Relaxed structures: F-43m AlSb(110) on P3221 SiO2(01-11)

4 cells of AlSb(110) on 3 of SiO2(01-11), with [1-12] along [1-213]; the film is strained by −3.2% and −3.9% in the plane and +2.6% along its normal. The learned potential PET-MAD placed the film on the substrate, for up to three pairs of terminations. DFT then relaxed up to 6 Å on each side of the interface, with the rest of the substrate held and the rest of the film rigid, and the same atoms of each slab alone.

The strained slab of F-43m AlSb(110) alone (44 Al and 44 Sb atoms), relaxed in r2SCAN+rVV10:
88
Lattice="-2.437 6.8404 0 -12.185 -6.8404 0 0 0 36" pbc="T T F"
Sb -12.575 -4.527 6.519
Sb -10.138 -1.107 6.519
Sb -2.827 -1.107 6.519
Sb -7.701 2.313 6.519
Al -10.302 -3.566 7.359
Al -7.865 -0.145 7.359
Al -0.554 -0.145 7.359
Al -5.428 3.275 7.359
Al -11.087 -0.463 8.942
Al -3.776 -0.463 8.942
Al -8.65 2.957 8.942
Al -1.339 2.957 8.942
Sb -8.713 -4.683 9.117
Sb -13.587 -1.262 9.117
Sb -6.276 -1.262 9.117
Sb -3.839 2.158 9.117
Sb -12.408 -4.657 11.256
Al -9.913 -3.853 11.329
Sb -9.971 -1.237 11.256
Sb -2.66 -1.237 11.256
Al -7.476 -0.433 11.329
Sb -7.534 2.183 11.256
Al -5.039 2.987 11.329
Al -2.602 6.407 11.329
Sb -8.726 -4.68 13.528
Sb -13.6 -1.259 13.528
Sb -6.289 -1.259 13.528
Al -11.114 -0.448 13.528
Al -3.803 -0.448 13.528
Sb -3.852 2.161 13.528
Al -8.677 2.973 13.528
Al -1.366 2.973 13.528
Sb -12.382 -4.68 15.764
Al -9.895 -3.868 15.764
Sb -9.944 -1.259 15.764
Sb -2.634 -1.26 15.764
Al -7.458 -0.448 15.764
Sb -7.508 2.161 15.764
Al -5.021 2.973 15.764
Al -2.584 6.393 15.764
Sb -8.726 -4.68 17.999
Sb -13.6 -1.259 17.999
Sb -6.289 -1.259 17.999
Al -11.114 -0.448 18
Al -3.803 -0.448 18
Sb -3.852 2.161 17.999
Al -8.677 2.973 18
Al -1.366 2.973 18
Sb -12.382 -4.68 20.235
Al -9.895 -3.868 20.235
Sb -9.944 -1.259 20.235
Sb -2.634 -1.26 20.235
Al -7.458 -0.448 20.235
Sb -7.508 2.161 20.235
Al -5.021 2.973 20.235
Al -2.584 6.393 20.235
Sb -8.726 -4.68 22.471
Sb -13.6 -1.259 22.471
Sb -6.289 -1.259 22.471
Al -11.114 -0.448 22.471
Al -3.803 -0.448 22.471
Sb -3.852 2.161 22.471
Al -8.677 2.973 22.471
Al -1.366 2.973 22.471
Sb -12.404 -4.658 24.738
Al -9.915 -3.849 24.665
Sb -9.966 -1.238 24.738
Sb -2.655 -1.238 24.738
Al -7.478 -0.429 24.665
Sb -7.53 2.182 24.738
Al -5.041 2.991 24.665
Al -2.604 6.411 24.665
Sb -8.715 -4.674 26.873
Sb -13.589 -1.253 26.873
Sb -6.278 -1.253 26.873
Sb -3.841 2.167 26.873
Al -11.088 -0.455 27.054
Al -3.777 -0.455 27.054
Al -8.65 2.965 27.054
Al -1.34 2.965 27.054
Al -10.325 -3.545 28.594
Al -7.888 -0.125 28.594
Al -0.577 -0.125 28.594
Al -5.451 3.295 28.594
Sb -12.572 -4.524 29.469
Sb -10.135 -1.104 29.469
Sb -2.824 -1.104 29.469
Sb -7.698 2.316 29.469
